Relaxed structures from a DFT study of Hf on Mo's site beside a vacancy of Te in free-standing monolayer 2H-MoTe2

They can include metastable forms and reference structures, such as a clean host or a free molecule. Learned potentials proposed many of the starting structures, and made any amorphous part.

A slab (HfMo35Te71, charge +1, net moment 1 μB), relaxed in r2SCAN+rVV10:
107
Lattice="21.2375 0 0 -10.6187 18.3922 0 0 0 20" pbc="T T F"
Te -8.779 17.362 8.038
Te 14.027 1.949 8.119
Te 1.811 5.168 8.149
Te -3.511 8.323 8.12
Te 8.732 17.314 8.127
Te 17.57 1.85 8.192
Te 10.588 2.037 8.214
Te 3.527 2.078 8.171
Te 7.081 2.062 8.194
Te 5.346 5.119 8.219
Te 8.888 5.118 8.199
Te 12.46 5.085 8.212
Te -1.666 5.279 8.182
Te 14.221 8.13 8.213
Te 3.573 8.195 8.211
Te 7.115 8.178 8.202
Te 10.666 8.155 8.21
Te 0.027 8.269 8.192
Te 5.321 11.227 8.192
Te 8.871 11.221 8.203
Te 12.407 11.214 8.202
Te -5.309 11.265 8.21
Te -1.761 11.303 8.2
Te 1.781 11.262 8.197
Te -7.091 14.306 8.206
Te -3.563 14.333 8.198
Te -0.029 14.313 8.197
Te 3.512 14.269 8.199
Te 7.071 14.264 8.221
Te 10.635 14.292 8.209
Te 1.697 17.326 8.199
Te 5.175 17.285 8.176
Te -5.329 17.412 8.232
Te -1.802 17.373 8.19
Te 16.124 4.997 8.307
Mo 7.087 0.03 10
Mo 3.49 0.076 10
Te -0.495 2.396 10.001
Mo 15.717 2.784 10.001
Mo 12.393 3.032 10.001
Mo 5.311 3.06 10
Mo 8.836 3.083 10
Mo 1.943 3.223 10
Mo 18.19 3.793 10.001
Mo 3.559 6.144 10
Mo 7.126 6.141 10
Mo 10.675 6.106 10
Mo 14.251 6.079 10.001
Mo 0.153 6.253 10
Mo -3.382 6.441 10.001
Mo -5.265 9.208 10.001
Mo 1.793 9.236 10
Mo 5.344 9.203 10
Mo 8.889 9.182 10
Mo 12.443 9.169 10.001
Mo -1.773 9.267 10.001
Mo 3.552 12.244 10.001
Mo 7.081 12.218 10.001
Mo 10.64 12.244 10
Mo -3.539 12.299 10.001
Mo 0.01 12.287 10.001
Mo 14.154 12.261 10
Mo -8.858 15.342 10
Mo -5.332 15.34 10
Mo -1.796 15.342 10
Mo 1.74 15.296 10.001
Mo 5.261 15.292 10.001
Mo 8.865 15.289 10.001
Hf 10.691 18.059 10
Mo 6.942 18.187 10.001
Mo -0.044 18.371 10.001
Mo 3.447 18.356 10.001
Te 16.124 4.997 11.695
Te 17.57 1.85 11.81
Te 10.588 2.037 11.787
Te 3.527 2.079 11.828
Te 7.08 2.062 11.806
Te 5.345 5.119 11.781
Te 8.888 5.118 11.801
Te 12.459 5.085 11.79
Te -1.666 5.279 11.819
Te 14.221 8.13 11.788
Te 3.573 8.194 11.79
Te 7.115 8.177 11.799
Te 10.665 8.155 11.791
Te 0.027 8.269 11.809
Te 5.321 11.226 11.809
Te 8.871 11.221 11.798
Te 12.407 11.214 11.799
Te -5.309 11.265 11.792
Te -1.761 11.303 11.802
Te 1.781 11.261 11.804
Te -7.091 14.306 11.794
Te -3.563 14.333 11.803
Te -0.029 14.313 11.804
Te 3.512 14.269 11.803
Te 7.072 14.264 11.78
Te 10.635 14.292 11.792
Te 1.697 17.326 11.803
Te 5.175 17.285 11.826
Te -5.33 17.412 11.768
Te -1.802 17.373 11.81
Te 14.027 1.949 11.883
Te 1.811 5.167 11.851
Te -3.511 8.323 11.882
Te 8.733 17.314 11.874
Te -8.779 17.363 11.961

A slab (HfMo35Te71, charge +1, net moment 3 μB), relaxed in r2SCAN+rVV10:
107
Lattice="21.2375 0 0 -10.6187 18.3922 0 0 0 20" pbc="T T F"
Te -1.802 5.181 8.124
Te 1.804 5.179 8.123
Te -8.728 17.296 8.106
Te 8.734 17.299 8.11
Te 3.566 2.048 8.204
Te 17.673 2.049 8.206
Te -5.255 17.361 8.245
Te 5.257 17.361 8.244
Te 0 2.125 8.255
Te 7.094 2.057 8.271
Te 10.62 2.054 8.282
Te 14.144 2.057 8.271
Te 5.31 5.126 8.27
Te 8.852 5.119 8.294
Te 12.386 5.119 8.294
Te 15.928 5.127 8.27
Te -3.554 8.19 8.27
Te 0.001 8.183 8.276
Te 3.555 8.19 8.27
Te 7.087 8.181 8.287
Te 10.619 8.176 8.29
Te 14.152 8.181 8.287
Te -5.302 11.234 8.279
Te -1.768 11.247 8.274
Te 1.77 11.247 8.274
Te 5.303 11.233 8.279
Te 8.848 11.231 8.288
Te 12.391 11.231 8.289
Te -7.063 14.274 8.275
Te -3.53 14.299 8.281
Te 0.001 14.304 8.281
Te 3.532 14.298 8.281
Te 7.065 14.274 8.274
Te 10.62 14.294 8.256
Te -1.754 17.372 8.279
Te 1.757 17.372 8.28
Mo -1.807 3.237 9.924
Mo 1.809 3.234 9.923
Hf 10.625 18.225 9.918
Mo 5.29 3.072 10.045
Mo 15.946 3.072 10.045
Mo 0.001 6.044 9.998
Mo -3.494 6.122 10.05
Mo 3.495 6.121 10.049
Mo 8.854 15.323 10.038
Mo 12.386 15.324 10.039
Mo -7.039 18.389 10.01
Mo 7.04 18.388 10.01
Mo 7.087 0.008 10.064
Mo 10.62 0.014 10.081
Mo 14.153 0.009 10.064
Mo 8.851 3.069 10.082
Mo 12.388 3.069 10.082
Mo 7.068 6.139 10.08
Mo 10.619 6.143 10.091
Mo 14.17 6.139 10.08
Mo -1.783 9.197 10.062
Mo 1.785 9.197 10.062
Mo 5.313 9.195 10.081
Mo 8.854 9.192 10.09
Mo 12.385 9.192 10.09
Mo 15.926 9.195 10.081
Mo -7.065 12.243 10.079
Mo 7.067 12.243 10.079
Mo -3.536 12.256 10.079
Mo 0.001 12.258 10.076
Mo 3.538 12.255 10.079
Mo 10.619 12.27 10.074
Mo -5.305 15.339 10.063
Mo -1.765 15.328 10.078
Mo 1.767 15.327 10.078
Mo 5.306 15.339 10.063
Te 3.446 2.054 11.776
Te 17.793 2.054 11.776
Te 5.279 5.107 11.848
Te 15.959 5.107 11.848
Te 0.001 8.121 11.808
Te -7.086 14.309 11.848
Te 7.088 14.31 11.848
Te 10.62 14.333 11.848
Te 7.055 2.055 11.858
Te 10.619 2.051 11.883
Te 14.184 2.055 11.859
Te -1.726 5.078 11.862
Te 1.727 5.076 11.861
Te 8.841 5.114 11.878
Te 12.396 5.114 11.878
Te -3.531 8.161 11.86
Te 3.532 8.16 11.86
Te 7.077 8.176 11.884
Te 10.619 8.178 11.894
Te 14.162 8.176 11.884
Te -5.301 11.236 11.883
Te -1.765 11.23 11.872
Te 1.767 11.23 11.872
Te 5.302 11.236 11.883
Te 8.851 11.246 11.877
Te 12.388 11.246 11.876
Te -3.544 14.309 11.867
Te 0.001 14.303 11.875
Te 3.546 14.309 11.867
Te -8.799 17.387 11.875
Te -5.303 17.389 11.851
Te -1.77 17.378 11.871
Te 1.772 17.377 11.87
Te 5.306 17.389 11.851
Te 8.804 17.388 11.87

A slab (HfMo35Te71, charge +1, net moment 3 μB), relaxed in HSE06:
107
Lattice="21.0747 0 0 -10.5374 18.2512 0 0 0 20" pbc="T T F"
Te -1.788 5.143 8.123
Te 1.789 5.143 8.123
Te -8.651 17.157 8.123
Te 8.65 17.157 8.122
Te 3.538 2.027 8.225
Te 17.536 2.025 8.225
Te 0.001 2.12 8.242
Te -5.207 17.222 8.246
Te 5.207 17.221 8.246
Te 7.039 2.038 8.278
Te 10.537 2.037 8.286
Te 14.036 2.038 8.277
Te 5.268 5.088 8.272
Te 8.783 5.079 8.295
Te 12.292 5.079 8.295
Te 15.807 5.088 8.272
Te -3.527 8.127 8.272
Te 0 8.119 8.283
Te 3.527 8.128 8.272
Te 7.032 8.118 8.287
Te 10.538 8.113 8.29
Te 14.043 8.118 8.287
Te -5.261 11.145 8.283
Te 5.261 11.145 8.283
Te 8.779 11.145 8.291
Te 12.295 11.145 8.291
Te -1.756 11.16 8.277
Te 1.756 11.16 8.277
Te -7.005 14.162 8.28
Te -3.503 14.188 8.287
Te 0 14.193 8.285
Te 3.502 14.187 8.286
Te 7.005 14.162 8.28
Te 10.537 14.188 8.267
Te -1.741 17.238 8.285
Te 1.741 17.238 8.285
Mo -1.785 3.228 9.925
Mo 1.784 3.229 9.925
Hf 10.536 18.085 9.928
Mo 5.254 3.057 10.044
Mo 15.821 3.056 10.044
Mo 0.001 5.992 9.997
Mo -3.466 6.075 10.046
Mo 3.467 6.075 10.046
Mo 8.777 15.193 10.041
Mo 12.297 15.193 10.042
Mo -6.962 18.235 10.017
Mo 6.962 18.234 10.017
Mo 7.031 0.003 10.064
Mo 10.537 0.013 10.078
Mo 14.043 0.003 10.064
Mo 8.782 3.045 10.077
Mo 12.293 3.045 10.077
Mo 7.012 6.093 10.074
Mo 10.537 6.094 10.084
Mo 14.063 6.093 10.074
Mo -1.773 9.127 10.058
Mo 1.772 9.127 10.058
Mo 5.272 9.121 10.076
Mo 8.785 9.121 10.083
Mo 12.29 9.121 10.083
Mo 15.803 9.121 10.076
Mo -7.009 12.147 10.076
Mo 7.009 12.146 10.076
Mo -3.509 12.159 10.075
Mo 0 12.161 10.072
Mo 3.509 12.159 10.075
Mo 10.537 12.175 10.07
Mo -5.261 15.222 10.063
Mo -1.751 15.209 10.076
Mo 1.751 15.208 10.076
Mo 5.26 15.221 10.063
Te 3.424 2.037 11.766
Te 7.002 2.039 11.848
Te 14.072 2.039 11.849
Te 17.65 2.036 11.766
Te 5.239 5.072 11.84
Te 15.836 5.072 11.84
Te -3.505 8.099 11.85
Te 0 8.06 11.795
Te 3.505 8.099 11.85
Te -7.026 14.193 11.843
Te 7.026 14.192 11.843
Te 10.537 14.219 11.838
Te 10.537 2.036 11.872
Te -1.715 5.045 11.862
Te 1.716 5.046 11.863
Te 8.773 5.076 11.864
Te 12.302 5.076 11.864
Te 7.024 8.113 11.871
Te 10.538 8.114 11.878
Te 14.051 8.112 11.871
Te -5.26 11.146 11.871
Te -1.753 11.143 11.862
Te 1.752 11.143 11.861
Te 5.26 11.146 11.871
Te 8.782 11.157 11.864
Te 12.292 11.157 11.864
Te -3.514 14.195 11.858
Te 0 14.19 11.865
Te 3.514 14.195 11.858
Te -8.716 17.238 11.873
Te -5.251 17.246 11.855
Te -1.755 17.242 11.862
Te 1.754 17.242 11.861
Te 5.25 17.246 11.854
Te 8.715 17.236 11.874

A slab (HfMo35Te71, net moment 2 μB), relaxed in HSE06:
107
Lattice="21.0747 0 0 -10.5374 18.2512 0 0 0 20" pbc="T T F"
Te 13.91 1.932 8.129
Te -3.489 8.27 8.125
Te 8.636 17.149 8.102
Te -8.703 17.222 8.081
Te 17.435 1.837 8.214
Te 7.015 2.049 8.204
Te 10.496 2.022 8.225
Te 3.493 2.069 8.175
Te 1.799 5.143 8.152
Te 5.306 5.084 8.222
Te 8.816 5.085 8.208
Te 12.359 5.05 8.22
Te -1.65 5.258 8.203
Te 3.535 8.134 8.224
Te 7.056 8.12 8.206
Te 10.578 8.105 8.224
Te 14.106 8.076 8.219
Te 0.019 8.219 8.198
Te 5.265 11.139 8.208
Te 8.794 11.148 8.211
Te 12.306 11.142 8.205
Te -5.273 11.184 8.224
Te -1.754 11.223 8.203
Te 1.754 11.178 8.197
Te 6.973 14.141 8.199
Te -7.018 14.191 8.191
Te -3.533 14.222 8.199
Te -0.038 14.205 8.208
Te 3.463 14.153 8.201
Te 5.118 17.14 8.176
Te -1.796 17.241 8.194
Te 1.672 17.193 8.202
Te -5.29 17.271 8.247
Te 15.996 4.964 8.314
Te 10.539 14.217 8.266
Mo 7.033 0.029 10
Mo 3.478 0.093 10
Te -0.508 2.409 9.998
Mo 15.584 2.769 9.999
Mo 5.26 3.05 10
Mo 12.286 3.013 9.999
Mo 8.756 3.065 10
Mo 1.921 3.216 10.001
Mo 18.041 3.779 9.999
Mo 14.133 6.045 10
Mo 3.538 6.092 10
Mo 7.067 6.102 10
Mo 10.59 6.065 10
Mo 0.169 6.227 10
Mo -3.361 6.408 10
Mo -5.231 9.139 10
Mo 5.297 9.127 10
Mo 8.806 9.122 10
Mo 12.35 9.114 10
Mo -1.769 9.21 10
Mo 1.764 9.18 10
Mo 3.496 12.148 10
Mo 7.012 12.137 10
Mo 10.555 12.139 10
Mo -3.508 12.212 10
Mo 0.003 12.19 10
Mo 14.038 12.181 10
Mo 5.199 15.142 9.999
Mo -8.705 15.231 10
Mo -5.285 15.201 10
Mo -1.792 15.229 10
Mo 1.716 15.183 10
Mo 8.681 15.16 9.999
Hf 10.516 17.911 10
Mo 6.842 18.034 9.999
Mo -0.055 18.224 10
Mo 3.395 18.212 9.999
Te 15.996 4.964 11.685
Te 10.539 14.217 11.733
Te 17.436 1.838 11.784
Te 7.015 2.049 11.796
Te 10.497 2.022 11.774
Te 3.493 2.069 11.826
Te 1.799 5.143 11.849
Te 5.306 5.084 11.778
Te 8.816 5.084 11.792
Te 12.359 5.05 11.78
Te -1.651 5.257 11.796
Te 3.535 8.134 11.776
Te 7.056 8.121 11.794
Te 10.578 8.105 11.776
Te 14.105 8.076 11.781
Te 0.019 8.219 11.802
Te 5.265 11.14 11.792
Te 8.794 11.148 11.788
Te 12.306 11.142 11.795
Te -5.274 11.184 11.776
Te -1.754 11.223 11.797
Te 1.754 11.178 11.803
Te 6.973 14.141 11.8
Te -7.018 14.191 11.809
Te -3.533 14.222 11.801
Te -0.038 14.205 11.791
Te 3.463 14.154 11.798
Te 5.118 17.14 11.823
Te -1.795 17.241 11.805
Te 1.672 17.193 11.797
Te -5.29 17.271 11.752
Te 13.91 1.932 11.87
Te -3.49 8.27 11.875
Te 8.635 17.149 11.897
Te -8.702 17.221 11.919

A slab (HfMo35Te71), relaxed in HSE06:
107
Lattice="21.0747 0 0 -10.5374 18.2512 0 0 0 20" pbc="T T F"
Te 0 2.093 7.981
Te 3.496 2.065 8.324
Te 17.579 2.065 8.323
Te -1.775 5.061 8.275
Te 1.775 5.061 8.275
Te 0 8.128 8.333
Te -6.988 14.163 8.339
Te 6.988 14.163 8.34
Te 7.024 2.038 8.393
Te 10.537 2.038 8.415
Te 14.051 2.038 8.393
Te 5.282 5.075 8.375
Te 8.786 5.072 8.405
Te 12.289 5.072 8.405
Te 15.793 5.075 8.375
Te -3.521 8.109 8.361
Te 3.521 8.109 8.361
Te 7.032 8.109 8.393
Te 10.537 8.115 8.424
Te 14.043 8.109 8.393
Te -5.271 11.147 8.407
Te 5.272 11.147 8.407
Te -1.757 11.16 8.363
Te 1.758 11.16 8.364
Te 8.784 11.159 8.405
Te 12.291 11.159 8.405
Te -3.506 14.201 8.389
Te 0 14.203 8.389
Te 3.507 14.201 8.389
Te 10.538 14.234 8.44
Te -8.727 17.206 8.363
Te -5.242 17.244 8.381
Te -1.744 17.246 8.378
Te 1.744 17.246 8.378
Te 5.243 17.244 8.381
Te 8.728 17.206 8.363
Mo -1.603 3.018 9.995
Mo 1.603 3.019 9.995
Mo 3.535 0.061 10.125
Mo 17.541 0.061 10.125
Hf 0.001 0.329 10.126
Mo 0 6.046 10.058
Mo -3.495 6.066 10.13
Mo 3.496 6.066 10.13
Mo -1.758 9.122 10.138
Mo 1.759 9.122 10.138
Mo 7.048 0 10.171
Mo 14.027 0.001 10.171
Mo 5.232 3.055 10.153
Mo 8.767 3.051 10.193
Mo 12.308 3.051 10.193
Mo 15.842 3.055 10.153
Mo 7.025 6.088 10.184
Mo 10.538 6.08 10.201
Mo 14.05 6.088 10.184
Mo 5.266 9.102 10.175
Mo 8.765 9.138 10.197
Mo 12.31 9.139 10.197
Mo 15.809 9.101 10.175
Mo -7.036 12.194 10.186
Mo -3.495 12.168 10.17
Mo 0 12.156 10.16
Mo 3.496 12.168 10.17
Mo 7.036 12.194 10.186
Mo 10.538 12.165 10.196
Mo -8.649 15.167 10.182
Mo -5.29 15.191 10.169
Mo -1.756 15.226 10.173
Mo 1.757 15.226 10.173
Mo 5.291 15.191 10.169
Mo 8.65 15.167 10.182
Mo 0 18.244 10.185
Te 3.337 2.075 11.872
Te 17.737 2.075 11.873
Te -1.672 4.967 11.863
Te 1.673 4.967 11.863
Te 5.233 5.067 11.946
Te 15.842 5.067 11.946
Te -3.481 8.074 11.936
Te 0 8.053 11.887
Te 3.481 8.074 11.936
Te -5.255 11.142 11.948
Te -1.747 11.132 11.948
Te 1.747 11.132 11.948
Te 5.256 11.142 11.949
Te 0 14.189 11.948
Te 10.538 14.253 11.925
Te -8.738 17.263 11.935
Te -5.277 17.265 11.93
Te 5.278 17.265 11.93
Te 8.739 17.263 11.935
Te 6.98 2.035 11.958
Te 10.537 2.03 11.968
Te 14.095 2.035 11.958
Te 8.77 5.07 11.985
Te 12.305 5.07 11.985
Te 7.01 8.106 11.981
Te 10.538 8.117 11.976
Te 14.065 8.106 11.981
Te 8.776 11.165 11.985
Te 12.299 11.165 11.985
Te -6.976 14.178 12.019
Te -3.508 14.201 11.953
Te 3.508 14.201 11.954
Te 6.977 14.179 12.019
Te -1.756 17.241 11.975
Te 1.756 17.242 11.975

A slab (HfMo35Te71, net moment 4 μB), relaxed in HSE06:
107
Lattice="21.0747 0 0 -10.5374 18.2512 0 0 0 20" pbc="T T F"
Te -1.784 5.187 8.112
Te 1.784 5.187 8.113
Te 3.597 1.988 8.168
Te 17.477 1.988 8.167
Te -8.671 17.162 8.167
Te 8.671 17.162 8.167
Te 7.057 2.025 8.273
Te 10.537 2.027 8.288
Te 14.018 2.025 8.272
Te 0 2.146 8.294
Te 5.274 5.085 8.271
Te 8.788 5.075 8.291
Te 12.287 5.075 8.291
Te 15.8 5.085 8.271
Te -3.529 8.148 8.266
Te 0 8.143 8.278
Te 3.529 8.148 8.266
Te 7.033 8.121 8.293
Te 10.537 8.115 8.301
Te 14.042 8.121 8.293
Te -5.264 11.152 8.296
Te -1.756 11.168 8.285
Te 1.756 11.168 8.285
Te 5.264 11.152 8.295
Te 8.781 11.151 8.306
Te 12.294 11.151 8.306
Te -7.006 14.163 8.293
Te -3.5 14.185 8.295
Te 0 14.192 8.296
Te 3.5 14.185 8.295
Te 7.006 14.163 8.292
Te 10.538 14.193 8.298
Te -5.208 17.208 8.261
Te -1.738 17.228 8.286
Te 1.738 17.228 8.286
Te 5.207 17.208 8.261
Mo 1.929 3.209 9.873
Mo 19.144 3.209 9.872
Mo 5.262 3.029 10.029
Mo 15.813 3.029 10.029
Mo 0 6.047 9.998
Mo -3.48 6.101 10.027
Mo 3.48 6.101 10.028
Hf 10.537 18.142 9.975
Mo -6.95 18.245 10.028
Mo 6.95 18.245 10.027
Mo 10.537 0.002 10.08
Mo 8.787 3.043 10.076
Mo 12.288 3.043 10.076
Mo 7.023 6.088 10.069
Mo 10.537 6.087 10.084
Mo 14.051 6.088 10.069
Mo -5.27 9.126 10.081
Mo -1.772 9.138 10.061
Mo 1.772 9.138 10.061
Mo 5.27 9.126 10.081
Mo 8.783 9.122 10.09
Mo 12.292 9.122 10.09
Mo -7.01 12.151 10.09
Mo -3.506 12.162 10.086
Mo 0 12.164 10.083
Mo 3.506 12.162 10.086
Mo 7.01 12.151 10.09
Mo 10.537 12.172 10.089
Mo -8.761 15.187 10.067
Mo -5.255 15.207 10.076
Mo -1.75 15.207 10.084
Mo 1.751 15.207 10.084
Mo 5.255 15.207 10.076
Mo 8.761 15.186 10.066
Mo -3.493 18.246 10.066
Mo 3.493 18.247 10.065
Te 3.452 2.027 11.789
Te 7.007 2.035 11.844
Te 14.068 2.035 11.844
Te 17.622 2.027 11.789
Te -1.73 5.031 11.818
Te 1.729 5.031 11.818
Te 5.235 5.063 11.815
Te 15.84 5.063 11.815
Te 0 8.077 11.805
Te 10.538 2.031 11.869
Te 8.773 5.071 11.865
Te 12.301 5.071 11.865
Te -3.504 8.097 11.851
Te 3.504 8.097 11.851
Te 7.021 8.105 11.871
Te 10.537 8.108 11.879
Te 14.054 8.104 11.871
Te -5.258 11.143 11.879
Te -1.752 11.143 11.87
Te 1.752 11.143 11.871
Te 5.258 11.143 11.878
Te 8.78 11.153 11.877
Te 12.294 11.153 11.877
Te -7.017 14.188 11.865
Te -3.508 14.192 11.871
Te 0 14.19 11.873
Te 3.508 14.192 11.871
Te 7.016 14.188 11.865
Te 10.537 14.219 11.854
Te -8.704 17.239 11.888
Te -5.243 17.24 11.855
Te -1.752 17.239 11.869
Te 1.752 17.239 11.868
Te 5.243 17.241 11.854
Te 8.704 17.239 11.887

A slab (HfMo35Te71), relaxed in HSE06:
107
Lattice="21.0747 0 0 -10.5374 18.2512 0 0 0 20" pbc="T T F"
Te 13.913 1.934 8.13
Te -3.493 8.274 8.125
Te 8.645 17.148 8.117
Te -8.698 17.214 8.071
Te 17.439 1.845 8.214
Te 7.019 2.047 8.201
Te 10.498 2.022 8.229
Te 3.498 2.064 8.168
Te 1.79 5.129 8.168
Te 5.303 5.081 8.229
Te 8.815 5.084 8.207
Te 12.356 5.051 8.22
Te -1.663 5.265 8.195
Te 3.534 8.132 8.217
Te 7.053 8.119 8.206
Te 10.576 8.105 8.226
Te 14.103 8.079 8.219
Te 0.018 8.219 8.2
Te 5.265 11.137 8.21
Te 8.794 11.147 8.21
Te 12.305 11.142 8.204
Te -5.273 11.186 8.227
Te -1.752 11.222 8.202
Te 1.755 11.176 8.198
Te 6.974 14.138 8.198
Te -7.012 14.188 8.188
Te -3.529 14.221 8.197
Te -0.035 14.205 8.211
Te 3.466 14.154 8.201
Te 5.126 17.143 8.181
Te -1.793 17.24 8.194
Te 1.677 17.194 8.202
Te 15.99 4.969 8.318
Te 10.544 14.218 8.273
Te -5.292 17.271 8.256
Mo 7.04 0.033 10
Mo 3.464 0.098 10
Te -0.528 2.406 10.004
Mo 15.586 2.771 10.001
Mo 5.264 3.036 10
Mo 12.289 3.015 10.001
Mo 8.754 3.066 10
Mo 1.917 3.175 10
Mo 18.037 3.788 10.002
Mo 14.126 6.049 10.002
Mo 3.533 6.102 10
Mo 7.069 6.102 10
Mo 10.587 6.062 10.001
Mo 0.142 6.225 10.001
Mo -3.366 6.413 10.002
Mo -5.233 9.139 10.001
Mo 5.291 9.121 10
Mo 8.802 9.124 10
Mo 12.35 9.115 10.001
Mo -1.769 9.212 10.001
Mo 1.771 9.174 10
Mo 3.496 12.149 10
Mo 7.014 12.136 10
Mo 10.555 12.135 10
Mo -3.503 12.212 10.001
Mo 0.003 12.187 10
Mo 14.036 12.183 10
Mo 5.202 15.139 10
Mo -8.69 15.232 10
Mo -5.281 15.19 10
Mo -1.791 15.229 10
Mo 1.721 15.183 10
Mo 8.678 15.157 10
Hf 10.549 17.93 10
Mo 6.851 18.048 10.001
Mo -0.052 18.221 10
Mo 3.399 18.215 10.001
Te 15.99 4.969 11.686
Te 10.544 14.218 11.727
Te -5.292 17.271 11.744
Te 17.438 1.844 11.789
Te 7.019 2.047 11.799
Te 10.498 2.022 11.772
Te 3.499 2.064 11.832
Te 1.791 5.129 11.833
Te 5.303 5.08 11.771
Te 8.814 5.084 11.794
Te 12.355 5.051 11.782
Te -1.663 5.266 11.808
Te 3.534 8.132 11.783
Te 7.053 8.119 11.794
Te 10.575 8.105 11.774
Te 14.102 8.079 11.784
Te 0.019 8.219 11.801
Te 5.266 11.137 11.79
Te 8.794 11.148 11.79
Te 12.305 11.142 11.797
Te -5.273 11.187 11.775
Te -1.752 11.223 11.799
Te 1.756 11.176 11.802
Te 6.974 14.138 11.802
Te -7.012 14.188 11.812
Te -3.529 14.221 11.803
Te -0.035 14.205 11.79
Te 3.466 14.154 11.799
Te 5.126 17.142 11.82
Te -1.793 17.24 11.806
Te 1.677 17.193 11.799
Te 13.912 1.933 11.872
Te -3.492 8.275 11.877
Te 8.646 17.147 11.884
Te -8.698 17.214 11.929

A slab (HfMo35Te71, charge -1, net moment 1 μB), relaxed in r2SCAN+rVV10:
107
Lattice="21.2375 0 0 -10.6187 18.3922 0 0 0 20" pbc="T T F"
Te -0.001 2.134 7.987
Te 3.512 2.079 8.329
Te 17.725 2.079 8.33
Te -1.79 5.113 8.288
Te 1.789 5.113 8.288
Te 0 8.198 8.346
Te -8.818 17.342 8.332
Te 8.818 17.342 8.331
Te 7.071 2.055 8.398
Te 10.618 2.054 8.417
Te 14.166 2.055 8.397
Te 5.312 5.116 8.382
Te 8.849 5.113 8.415
Te 12.388 5.113 8.415
Te 15.925 5.116 8.382
Te -3.543 8.178 8.376
Te 3.543 8.179 8.376
Te 7.08 8.175 8.408
Te 10.619 8.177 8.424
Te 14.157 8.175 8.408
Te -5.306 11.237 8.408
Te 5.306 11.237 8.409
Te 8.847 11.243 8.411
Te 12.39 11.243 8.411
Te -1.77 11.251 8.383
Te 1.771 11.251 8.383
Te -7.049 14.282 8.361
Te -3.534 14.312 8.398
Te 0 14.314 8.396
Te 3.535 14.313 8.398
Te 7.05 14.283 8.362
Te 10.619 14.327 8.429
Te -5.293 17.378 8.376
Te -1.762 17.38 8.391
Te 1.763 17.38 8.391
Te 5.294 17.379 8.377
Mo -1.603 3.052 10.003
Mo 1.602 3.052 10.002
Mo 3.547 0.044 10.124
Mo 17.692 0.045 10.125
Hf 0 0.293 10.092
Mo 0 6.105 10.079
Mo 7.087 0.002 10.181
Mo 10.619 0 10.197
Mo 14.151 0.003 10.182
Mo 5.268 3.078 10.162
Mo 8.835 3.07 10.204
Mo 12.402 3.07 10.204
Mo 15.968 3.079 10.162
Mo -3.52 6.12 10.15
Mo 3.52 6.121 10.15
Mo 7.069 6.132 10.199
Mo 10.618 6.131 10.213
Mo 14.168 6.133 10.199
Mo -5.299 9.185 10.193
Mo -1.767 9.196 10.162
Mo 1.768 9.195 10.162
Mo 5.298 9.185 10.193
Mo 8.839 9.203 10.21
Mo 12.398 9.203 10.209
Mo -7.074 12.274 10.199
Mo -3.529 12.265 10.189
Mo 0 12.262 10.181
Mo 3.53 12.266 10.189
Mo 7.075 12.274 10.199
Mo 10.618 12.259 10.203
Mo -8.759 15.3 10.18
Mo -5.322 15.327 10.181
Mo -1.767 15.34 10.188
Mo 1.767 15.34 10.189
Mo 5.322 15.327 10.181
Mo 8.759 15.301 10.181
Te 3.349 2.079 11.878
Te 17.887 2.08 11.879
Te -1.686 5.007 11.886
Te 1.685 5.007 11.885
Te 0 8.119 11.921
Te 10.619 14.352 11.946
Te -8.84 17.418 11.947
Te -5.338 17.406 11.949
Te 5.339 17.407 11.949
Te 8.841 17.419 11.949
Te 7.026 2.05 11.973
Te 10.619 2.047 11.989
Te 14.211 2.05 11.974
Te 5.266 5.101 11.969
Te 8.835 5.108 11.999
Te 12.402 5.108 11.999
Te 15.97 5.101 11.968
Te -3.509 8.143 11.964
Te 3.509 8.143 11.965
Te 7.063 8.171 11.996
Te 10.619 8.18 11.999
Te 14.174 8.171 11.996
Te -5.296 11.234 11.981
Te -1.762 11.226 11.973
Te 1.762 11.226 11.973
Te 5.296 11.235 11.981
Te 8.843 11.252 11.999
Te 12.394 11.252 11.998
Te -7.05 14.306 12.013
Te -3.541 14.318 11.975
Te 0 14.307 11.978
Te 3.541 14.318 11.976
Te 7.051 14.306 12.013
Te -1.777 17.38 11.988
Te 1.777 17.38 11.988
